Relaxed surfaces of CoPt (C2/m)

Miller indices refer to the conventional cell with roughly a = 4.6 Å, b = 8.0 Å, c = 8.8 Å, beta = 100.1°. A slab's termination, or an adsorbate's site, needn't be the most stable one. Unless it was free, the lattice is the bulk crystal's, which may come from another functional.

A (001) slab (12 Co and 12 Pt atoms, net moment 28.5 μB), relaxed in r2SCAN:
24
Lattice="4.6231 0 0 -2.3019 4.0093 0 0 0 29.254" pbc="T T F"
Pt 3.534 0.838 7.103
Pt -1.033 3.482 7.103
Co 1.216 2.101 7.229
Co 1.989 0.749 9.254
Co -0.341 2.098 9.254
Pt 1.992 3.44 9.271
Co 3.471 0.68 11.335
Pt 1.172 2.024 11.33
Co -1.138 3.349 11.335
Pt 1.897 0.608 13.493
Pt -0.418 1.948 13.493
Co 1.924 3.323 13.467
Co 0.397 0.686 15.787
Pt 2.739 2.061 15.761
Pt 0.424 3.402 15.761
Co 3.459 0.661 17.919
Pt 1.149 1.985 17.924
Co -1.149 3.329 17.919
Pt 0.33 0.569 19.983
Co 2.662 1.911 20
Co 0.332 3.26 20
Co 1.105 1.909 22.025
Pt 3.354 0.528 22.151
Pt -1.212 3.172 22.151

A (13-2) slab (30 Co and 30 Pt atoms, net moment 72.9 μB), relaxed in r2SCAN:
60
Lattice="8.0187 0 0 -1.409 9.4505 0 0 0 23.2624" pbc="T T F"
Pt 5.99 2.597 7.173
Pt 7.379 0.229 7.273
Pt 2.069 0.285 7.276
Co 0.576 2.494 7.324
Co 3.416 2.502 7.295
Co 4.71 0.293 7.4
Pt -0.794 7.321 7.402
Pt 4.535 7.348 7.408
Co 1.91 7.305 7.591
Pt 0.602 5.08 7.669
Co 3.302 5.051 7.766
Co 5.962 5.075 7.757
Co 7.321 3.508 9.248
Pt 1.987 3.463 9.258
Co 4.682 3.457 9.257
Co 0.677 1.177 9.389
Pt 3.37 1.16 9.481
Pt 6.075 1.21 9.451
Co 5.932 8.21 9.548
Pt 0.529 8.221 9.567
Pt 3.224 8.224 9.591
Co -0.737 5.977 9.759
Co 1.94 5.953 9.805
Pt 4.622 5.974 9.786
Co 0.663 4.404 11.358
Co 3.334 4.43 11.366
Pt 6.019 4.415 11.376
Co 4.693 2.189 11.518
Pt 2.054 2.144 11.585
Pt 7.409 2.131 11.567
Co 1.928 9.123 11.744
Pt -0.788 9.181 11.695
Pt 4.567 9.169 11.677
Pt 0.602 6.898 11.887
Co 3.287 6.882 11.896
Co 5.958 6.908 11.904
Co -0.66 5.335 13.503
Pt 1.999 5.338 13.476
Co 4.681 5.36 13.457
Co 0.689 3.102 13.715
Pt 3.397 3.088 13.672
Pt 6.092 3.091 13.695
Pt 1.955 0.651 13.812
Pt 4.659 0.702 13.782
Co 7.353 0.685 13.874
Co -0.701 7.804 14.015
Pt 4.634 7.849 14.004
Co 1.939 7.855 14.005
Co 0.659 6.237 15.506
Co 3.319 6.261 15.496
Pt 6.019 6.232 15.594
Co 4.711 4.007 15.671
Co 3.32 1.568 15.863
Pt 2.086 3.964 15.854
Pt 7.415 3.991 15.86
Co 6.045 8.818 15.939
Pt 0.651 1.633 15.989
Pt 5.961 1.576 15.987
Co 3.205 8.81 15.968
Pt 0.631 8.715 16.089

A (201) slab (30 Co and 30 Pt atoms, net moment 72.6 μB), relaxed in r2SCAN:
60
Lattice="8.0019 0 0 4.001 9.5117 0 0 0 23.2545" pbc="T T F"
Pt 1.348 0.276 7.198
Pt 6.654 0.276 7.198
Pt 4.001 7.49 7.232
Co 6.62 7.413 7.302
Co 9.384 7.413 7.302
Co 4.001 0.332 7.377
Pt 2.638 2.633 7.492
Pt 5.364 2.633 7.492
Co 8.002 2.532 7.59
Pt 4.001 4.896 7.679
Co 6.633 4.881 7.817
Co 9.371 4.881 7.817
Co 5.335 6.469 9.236
Co 10.669 6.469 9.236
Pt 8.002 6.505 9.251
Co 4.001 8.874 9.375
Pt 6.655 8.851 9.373
Pt 9.349 8.851 9.373
Co 4.001 1.712 9.594
Pt 1.364 1.674 9.684
Pt 6.638 1.674 9.684
Co 2.68 3.976 9.78
Co 5.322 3.976 9.78
Pt 8.002 3.96 9.829
Co 6.646 5.537 11.339
Co 9.358 5.537 11.339
Pt 4.001 5.551 11.36
Co 8.002 7.817 11.503
Pt 5.337 7.863 11.461
Pt 10.667 7.863 11.461
Pt 2.665 0.685 11.794
Pt 5.337 0.685 11.794
Co 8.002 0.731 11.752
Co 1.356 3.011 11.916
Pt 4.001 2.997 11.895
Co 6.646 3.011 11.916
Pt 8.002 4.589 13.425
Co 2.68 4.572 13.474
Co 5.322 4.572 13.474
Pt 6.638 6.875 13.57
Pt 9.366 6.875 13.57
Co 4.001 6.836 13.66
Pt 5.348 9.209 13.881
Co 8.002 9.186 13.88
Pt 10.656 9.209 13.881
Pt 8.002 2.044 14.004
Co 2.667 2.08 14.019
Co 5.335 2.08 14.019
Co 6.633 3.668 15.437
Co 9.371 3.668 15.437
Pt 4.001 3.653 15.575
Co 8.002 6.017 15.665
Pt 2.638 5.916 15.763
Pt 5.364 5.916 15.763
Co 4.001 8.216 15.877
Co 1.382 1.136 15.952
Pt 4.001 1.058 16.023
Co 6.62 1.136 15.952
Pt 6.654 8.272 16.056
Pt 9.35 8.272 16.056
